Computed properties of FrCs2I3Br6 (C2/m)

This crystal was built from FrICl2 (R-3m; itself a constructed crystal) by replacing 66.7% of the Fr by Cs in an ordered pattern, then replacing Cl by Br.

Method
Structure relaxed by r2SCAN in our DFT code. Also run on that structure: the hybrid HSE06 (our DFT code). Relaxed separately: PBEsol (our DFT code) and the machine-learned potential PET-MAD-S 1.6.

Computing times, on virtual CPUs of a shared Intel Xeon server
Method | k-points | One run
r2SCAN (our DFT code) | 4×3×4 | 3.1 min on 2 CPUs
PBEsol (our DFT code) | 4×3×4 | 1.9 min on 4 CPUs
r2SCAN+D4 (our DFT code) | 4×3×4 | 4.2 min on 1 CPU
HSE06 (our DFT code) | 2×2×2 | 2.8 min on 2 CPUs
DD-RSH-CAM (VASP) | 2×2×2 | not given
PET-MAD-S 1.6 | n/a | under 1 s on 1 CPU
One run is the wall time to compute the 12-atom cell from scratch, at fixed geometry with those k-points, plus any analysis of its bands, orbitals and charges, which differs between methods. One run of DD-RSH-CAM (VASP) leaves out the run for its permittivity.

Spin-orbit coupling is left out of the properties listed below, though the crystal holds I. The formation energy's elemental references include the Br2 molecule and the I2 molecule.

Properties
Property | Method and value
Band gap (eV) | r2SCAN gives 2.16, HSE06 gives 2.87, PBEsol gives 1.79
Formation energy (eV/atom) | r2SCAN gives −1.267, PBEsol gives −1.169, PET-MAD-S 1.6 gives −1.283
Volume per atom (Å³) | r2SCAN gives 41.22, PBEsol gives 38.80, PET-MAD-S 1.6 gives 40.17
Mean static permittivity | r2SCAN gives 8.0
Bulk modulus (GPa) | PET-MAD-S 1.6 gives 12
Harmonic-mean electron mass (m_e) | r2SCAN gives 0.832

In r2SCAN the gap is nearly direct; the valence edge is mainly I p and Br p; the conduction edge is mainly I p and Br p. The hybrid DD-RSH-CAM in the program VASP disagrees on the band gap, giving 4.07 eV.

Stability
At 0 K, r2SCAN finds no imaginary vibration at the zone centre, though PBEsol finds a vibration that is very soft or unstable.

Structure
The crystal is monoclinic, C2/m (No. 12), with a = 17.811 Å, b = 6.617 Å, c = 8.791 Å, β = 107.3°. Its sites are Br 4i (0.8046, 0, 0.096), 4i (0.1400, 0, 0.435), 4i (0.5280, 0, 0.240); I 4i (0.6663, 0, 0.167), 2c (0, 0, 1/2); Fr 2a (0, 0, 0); Cs 4i (0.3330, 0, 0.332).